Relaxed structures: In0.5Al0.375Ga0.125As0.625Sb0.375/In0.5Al0.375Ga0.125Sb on AlSb(001)

Each layer is strained to the substrate's lattice, and an alloy is one quasirandom cell.

Bulk In0.5Al0.375Ga0.125As0.625Sb0.375, strained in its (001) plane (6 Al, 10 As, 2 Ga, 8 In and 6 Sb atoms), relaxed in r2SCAN+rVV10:
32
Lattice="8.7186 0 0 0 8.7186 0 0 0 11.8178" pbc="T T T"
In 0.07 0.052 0.718
Al 0.1 4.308 0.704
In 4.281 0.134 0.811
In 4.284 4.244 0.815
As 2.044 4.214 2.225
As 2.143 0.145 2.337
Sb 6.677 4.332 2.307
Sb 6.566 0.024 2.428
In 2.064 6.509 3.616
Al 2.12 2.215 3.712
Al 6.696 6.5 3.843
Al 6.578 2.22 3.916
As 4.293 2.282 5.06
As 0.057 2.179 5.161
Sb 4.4 6.443 5.165
As 8.703 6.535 5.284
Al 0.086 0.05 6.528
Ga 0.072 4.299 6.537
In 4.283 0.121 6.624
Ga 4.26 4.236 6.593
As 2.145 4.317 7.911
As 2.039 0.028 8.013
Sb 6.548 4.23 8.016
Sb 6.67 0.123 8.126
In 2.058 6.5 9.418
In 2.125 2.208 9.52
In 6.668 6.499 9.639
Al 6.579 2.215 9.741
As 4.4 2.19 10.972
As 8.675 2.293 11.079
Sb 4.291 6.547 11.077
As 0.086 6.431 11.19

Bulk In0.5Al0.375Ga0.125Sb, strained in its (001) plane (6 Al, 2 Ga, 8 In and 16 Sb atoms), relaxed in r2SCAN+rVV10:
32
Lattice="8.7186 0 0 0 8.7186 0 0 0 13.0074" pbc="T T T"
Ga 4.394 4.392 0.761
In 8.691 4.389 0.768
In 4.392 8.689 0.769
In 8.685 8.683 0.77
Sb 2.285 4.363 2.326
Sb 2.177 0.003 2.445
Sb 6.439 4.453 2.425
Sb 6.54 8.624 2.546
In 2.216 2.223 4.11
In 6.507 2.217 4.106
In 2.211 6.501 4.112
Al 6.505 6.499 4.109
Sb 8.626 6.435 5.696
Sb 0 2.284 5.796
Sb 4.453 6.536 5.789
Sb 4.362 2.177 5.888
Al 4.383 4.385 7.357
Ga 8.684 4.393 7.361
Al 4.389 8.687 7.363
In 8.686 8.689 7.363
Sb 2.168 4.453 8.839
Sb 6.539 4.363 8.935
Sb 2.273 8.624 8.946
Sb 6.439 0.001 9.044
In 2.211 2.214 10.524
Al 6.51 2.215 10.525
Al 2.209 6.502 10.524
Al 6.513 6.508 10.525
Sb 0.002 6.536 11.997
Sb 8.626 2.177 12.095
Sb 4.363 6.44 12.102
Sb 4.455 2.279 12.199

A superlattice of the two layers (17 Al, 15 As, 5 Ga, 26 In and 33 Sb atoms), relaxed in r2SCAN:
96
Lattice="8.7186 0 0 0 8.7186 0 0 0 37.2377" pbc="T T T"
In 0.06 0.035 0.788
Al 0.099 4.328 0.822
In 4.301 4.363 0.893
In 4.296 8.715 0.901
As 2.064 4.263 2.308
As 2.142 0.107 2.402
Sb 6.677 4.346 2.407
Sb 6.576 0.01 2.519
Al 2.14 2.211 3.749
In 2.055 6.52 3.742
Al 6.713 6.504 3.945
Al 6.569 2.216 3.982
As 4.292 2.279 5.122
As 0.066 2.177 5.198
Sb 4.411 6.443 5.249
As 8.699 6.536 5.392
Al 0.086 0.062 6.589
Ga 0.073 4.285 6.6
In 4.286 0.124 6.692
Ga 4.258 4.23 6.656
As 2.143 4.314 7.966
As 2.037 0.031 8.065
Sb 6.55 4.221 8.075
Sb 6.676 0.128 8.187
In 2.056 6.501 9.462
In 2.12 2.206 9.564
In 6.679 6.495 9.69
Al 6.584 2.215 9.798
As 4.393 2.193 10.993
As 8.681 2.293 11.127
Sb 4.289 6.547 11.11
As 0.095 6.431 11.246
In 0.072 0.058 12.588
In 4.264 0.145 12.642
In 4.266 4.237 12.649
Al 0.105 4.303 12.568
As 2.051 4.201 14.091
Sb 6.655 4.324 14.123
Sb 6.539 0.036 14.247
As 2.155 0.162 14.201
In 2.096 6.513 15.446
Al 2.136 2.216 15.603
Al 6.645 6.502 15.623
Al 6.55 2.224 15.734
As 0.007 2.186 16.962
As 4.33 2.287 16.963
Sb 4.408 6.441 17.031
As 8.668 6.538 16.991
In 8.697 0.012 18.478
In 4.356 0.114 18.507
Ga 4.354 4.246 18.495
In 8.702 4.35 18.488
Sb 2.269 4.335 20.071
Sb 6.429 4.388 20.121
Sb 2.159 0.022 20.185
Sb 6.536 8.667 20.238
Al 6.491 6.493 21.747
In 2.217 6.501 21.812
In 2.191 2.22 21.86
In 6.523 2.209 21.853
Sb 8.608 6.433 23.359
Sb 8.715 2.279 23.541
Sb 4.467 6.534 23.466
Sb 4.359 2.173 23.598
Al 4.382 4.391 25.04
Al 4.39 8.678 25.047
Ga 8.678 4.411 25.054
In 8.683 8.665 25.058
Sb 2.171 4.46 26.52
Sb 6.532 4.369 26.613
Sb 2.278 8.62 26.627
Sb 6.433 0 26.723
In 2.218 2.216 28.202
Al 6.508 2.218 28.191
Al 2.219 6.503 28.198
Al 6.509 6.509 28.19
Sb 0 6.535 29.639
Sb 8.62 2.177 29.753
Sb 4.373 6.443 29.767
Sb 4.469 2.283 29.878
Ga 4.413 4.406 31.439
In 8.682 4.398 31.416
In 4.414 8.682 31.445
In 8.672 8.673 31.415
Sb 2.276 4.373 32.955
Sb 6.461 4.484 33.109
Sb 2.169 8.713 33.065
Sb 6.56 8.595 33.227
In 2.212 2.219 34.703
In 6.536 2.216 34.732
In 2.186 6.506 34.737
Al 6.551 6.5 34.846
Sb 4.36 2.178 36.441
Sb 0.029 2.289 36.406
Sb 8.688 6.434 36.44
Sb 4.41 6.541 36.403
